Relaxed structures: Im-3m Li(111) on P63/mmc Os(0001)

4 cells of Li(111) on 13 of Os(0001), with [1-10] along [7-5-20]; the film is strained by +0.1% and +0.1% in the plane and +0.1% along its normal. The learned potential PET-MAD placed the film on the substrate, for up to three pairs of terminations. DFT then relaxed up to 6 Å on each side of the interface, with the rest of the substrate held and the rest of the film rigid, and the same atoms of each slab alone.

The interface (Li48Os78), relaxed in r2SCAN+rVV10:
126
Lattice="-2.7285 9.4517 0 -6.8211 -7.0887 0 0 0 35.84" pbc="T T F"
Os -6.818 -5.511 6.606
Os -5.454 -3.148 6.606
Os -6.818 -0.785 6.606
Os -4.089 -0.785 6.606
Os -1.361 -0.785 6.606
Os -8.182 1.578 6.606
Os -5.454 1.578 6.606
Os -2.725 1.578 6.606
Os -6.818 3.941 6.606
Os -4.089 3.941 6.606
Os -1.361 3.941 6.606
Os -5.454 6.303 6.606
Os -2.725 6.303 6.606
Os -6.818 -3.937 8.693
Os -4.09 -3.937 8.693
Os -8.182 -1.574 8.693
Os -5.454 -1.574 8.693
Os -2.725 -1.574 8.693
Os -6.818 0.789 8.693
Os -4.09 0.789 8.693
Os -1.361 0.789 8.693
Os -8.182 3.152 8.693
Os -5.454 3.152 8.693
Os -2.725 3.152 8.693
Os -4.09 5.515 8.693
Os -2.725 7.878 8.693
Os -6.821 -5.513 10.874
Os -5.456 -3.15 10.874
Os -6.821 -0.787 10.874
Os -4.092 -0.787 10.874
Os -1.364 -0.787 10.874
Os -8.185 1.576 10.874
Os -5.456 1.576 10.874
Os -2.728 1.576 10.874
Os -6.821 3.938 10.874
Os -4.092 3.938 10.874
Os -1.364 3.938 10.874
Os -5.456 6.301 10.874
Os -2.728 6.301 10.874
Os -6.826 -3.923 13.069
Os -4.095 -3.924 13.07
Os -8.19 -1.562 13.07
Os -5.46 -1.562 13.07
Os -2.732 -1.562 13.07
Os -6.824 0.802 13.069
Os -4.097 0.802 13.07
Os -1.369 0.802 13.069
Os -8.189 3.165 13.07
Os -5.459 3.164 13.071
Os -2.733 3.166 13.071
Os -4.097 5.526 13.072
Os -2.732 7.889 13.07
Os -6.824 -5.505 15.204
Os -5.459 -3.148 15.203
Os -6.825 -0.78 15.205
Os -4.092 -0.781 15.208
Os -1.366 -0.783 15.203
Os -8.187 1.58 15.205
Os -5.459 1.582 15.208
Os -2.733 1.584 15.206
Os -6.818 3.944 15.207
Os -4.094 3.944 15.217
Os -1.368 3.943 15.21
Os -5.459 6.307 15.21
Os -2.733 6.305 15.209
Os -6.827 -3.931 17.309
Os -4.09 -3.93 17.3
Os -8.186 -1.582 17.301
Os -5.461 -1.576 17.297
Os -2.723 -1.571 17.311
Os -6.82 0.792 17.306
Os -4.105 0.797 17.304
Os -1.364 0.781 17.292
Os -5.457 3.147 17.322
Os -8.188 3.158 17.294
Os -2.726 3.159 17.322
Os -4.101 5.512 17.321
Os -2.728 7.885 17.298
Li -6.863 -5.593 19.454
Li -5.404 -3.164 19.509
Li -6.794 -0.846 19.474
Li -4.126 -0.801 19.47
Li -1.261 -0.848 19.542
Li -2.7 1.471 19.483
Li -8.139 1.642 19.497
Li -6.822 3.963 19.511
Li -2.687 6.281 19.489
Li -5.43 1.495 19.648
Li -5.462 6.285 19.593
Li -4.073 3.882 19.661
Li -1.324 3.935 19.653
Li -6.318 -4.644 21.795
Li -2.788 -0.951 21.799
Li -7.871 0.237 21.782
Li -5.657 -1.738 22.15
Li -2.502 2.065 22.232
Li -6.671 3.009 22.224
Li -3.729 6.084 22.229
Li -0.202 -0.202 22.967
Li -3.71 -3.663 23.092
Li -4.996 0.862 23.086
Li -1.431 4.57 23.139
Li -6.334 -4.527 24.444
Li -2.924 -0.983 24.444
Li -7.698 0.199 24.444
Li -4.288 3.743 24.444
Li -5.646 -1.768 25.316
Li -2.235 1.776 25.316
Li -7.01 2.958 25.316
Li -3.6 6.502 25.316
Li -3.598 -3.734 26.447
Li -0.187 -0.19 26.447
Li -4.962 0.992 26.447
Li -1.552 4.536 26.447
Li -6.329 -4.524 27.476
Li -2.918 -0.979 27.476
Li -7.693 0.202 27.476
Li -4.282 3.747 27.476
Li -5.643 -1.761 28.131
Li -2.232 1.783 28.131
Li -7.007 2.965 28.131
Li -3.596 6.509 28.131
Li -3.594 -3.73 29.47
Li -0.183 -0.186 29.47
Li -4.958 0.996 29.47
Li -1.548 4.54 29.47

The strained slab of Im-3m Li(111) alone (Li48), relaxed in r2SCAN+rVV10:
48
Lattice="-2.7285 9.4517 0 -6.8211 -7.0887 0 0 0 25.6" pbc="T T F"
Li -6.37 -4.549 7.212
Li -2.96 -1.005 7.212
Li -7.734 0.177 7.212
Li -4.324 3.721 7.212
Li -5.686 -1.79 8.445
Li -2.275 1.754 8.445
Li -7.05 2.935 8.445
Li -3.64 6.48 8.445
Li -3.638 -3.76 9.144
Li -0.227 -0.216 9.144
Li -5.002 0.965 9.144
Li -1.592 4.51 9.144
Li -6.365 -4.551 10.249
Li -2.954 -1.007 10.249
Li -7.729 0.175 10.249
Li -4.319 3.719 10.249
Li -5.68 -1.793 11.316
Li -2.269 1.751 11.316
Li -7.044 2.932 11.316
Li -3.633 6.477 11.316
Li -3.631 -3.764 12.234
Li -0.22 -0.22 12.234
Li -4.995 0.962 12.234
Li -1.584 4.506 12.234
Li -6.356 -4.552 13.316
Li -2.946 -1.008 13.316
Li -7.721 0.174 13.316
Li -4.31 3.718 13.316
Li -5.668 -1.793 14.188
Li -2.258 1.751 14.188
Li -7.033 2.933 14.188
Li -3.622 6.477 14.188
Li -3.62 -3.759 15.319
Li -0.21 -0.215 15.319
Li -4.984 0.967 15.319
Li -1.574 4.511 15.319
Li -6.351 -4.549 16.348
Li -2.94 -1.004 16.348
Li -7.715 0.177 16.348
Li -4.305 3.721 16.348
Li -5.665 -1.786 17.004
Li -2.255 1.758 17.004
Li -7.029 2.94 17.004
Li -3.619 6.484 17.004
Li -3.616 -3.755 18.342
Li -0.206 -0.211 18.342
Li -4.981 0.971 18.342
Li -1.57 4.515 18.342
